Relaxed crystal structures

LaGeBr (P-3m1), relaxed in vdW-DF-cx:
{"group": "P-3m1", "cell": {"a": 4.312, "c": 10.79}, "sites": [["La", "2c", 0, 0, 0.1896], ["Ge", "2d", "1/3", "2/3", 0.0118], ["Br", "2d", "1/3", "2/3", 0.6414]]}

CsGeBr3 (R3m), relaxed in vdW-DF-cx:
{"group": "R3m", "cell": {"a": 8.573, "c": 15.309}, "sites": [["Cs", "3a", 0, 0, 0.01], ["Ge", "3a", 0, 0, 0.7366], ["Br", "9b", 0.144, -0.144, 0.8214]]}

CsGeBr3 (R3m), relaxed in vdW-DF-cx:
{"group": "R3m", "cell": {"a": 7.802, "c": 9.722}, "sites": [["Cs", "3a", 0, 0, 0.01], ["Ge", "3a", 0, 0, 0.5298], ["Br", "9b", -0.1631, 0.1631, 0.6709]]}

AgGeBr3 (R3c), relaxed in vdW-DF-cx:
{"group": "R3c", "cell": {"a": 6.873, "c": 19.961}, "sites": [["Ag", "6a", 0, 0, 0.255], ["Ge", "6a", 0, 0, 0.0735], ["Br", "18b", 0.333, -0.0054, 0.1715]]}

NaGeBr3 (R-3), relaxed in vdW-DF-cx:
{"group": "R-3", "cell": {"a": 7.222, "c": 19.925}, "sites": [["Na", "6c", 0, 0, 0.355], ["Ge", "6c", 0, 0, 0.1677], ["Br", "18f", 0.3128, 0.0193, 0.2481]]}

SrGe2Br6 (R3), relaxed in vdW-DF-cx:
{"group": "R3", "cell": {"a": 7.12, "c": 20.135}, "sites": [["Sr", "3a", 0, 0, 0.2711], ["Ge", "3a", 0, 0, 0.0756], ["Ge", "3a", 0, 0, 0.5728], ["Br", "9b", 0.3193, -0.023, 0.1736], ["Br", "9b", -0.3723, -0.0028, 0.3438]]}

CuGeBr3 (R-3c), relaxed in vdW-DF-cx:
{"group": "R-3c", "cell": {"a": 6.904, "c": 19.316}, "sites": [["Cu", "6a", 0, 0, 0.25], ["Ge", "6b", 0, 0, 0], ["Br", "18e", 0.3405, 0, 0.25]]}

BaGe2Br6 (R3), relaxed in vdW-DF-cx:
{"group": "R3", "cell": {"a": 7.349, "c": 19.85}, "sites": [["Ba", "3a", 0, 0, 0.2733], ["Ge", "3a", 0, 0, 0.0635], ["Ge", "3a", 0, 0, 0.5572], ["Br", "9b", 0.2969, -0.0442, 0.1583], ["Br", "9b", -0.4081, -0.0014, 0.3282]]}

SrGe2Br6 (R3), relaxed in optB88-vdW:
{"group": "R3", "cell": {"a": 7.13, "c": 20.462}, "sites": [["Sr", "3a", 0, 0, 0.2711], ["Ge", "3a", 0, 0, 0.0768], ["Ge", "3a", 0, 0, 0.5739], ["Br", "9b", 0.3305, -0.0136, 0.1768], ["Br", "9b", -0.3653, -0.0042, 0.3479]]}

SrGe2Br6 (R3), relaxed in rev-vdW-DF2:
{"group": "R3", "cell": {"a": 7.126, "c": 20.38}, "sites": [["Sr", "3a", 0, 0, 0.2711], ["Ge", "3a", 0, 0, 0.0762], ["Ge", "3a", 0, 0, 0.5735], ["Br", "9b", 0.3263, -0.0174, 0.1759], ["Br", "9b", -0.3671, -0.0036, 0.3467]]}

GaGeBr3 (R3c), relaxed in vdW-DF-cx:
{"group": "R3c", "cell": {"a": 7.369, "c": 19.782}, "sites": [["Ga", "6a", 0, 0, 0.2956], ["Ge", "6a", 0, 0, -0.0006], ["Br", "18b", 0.395, -0.0027, 0.2358]]}
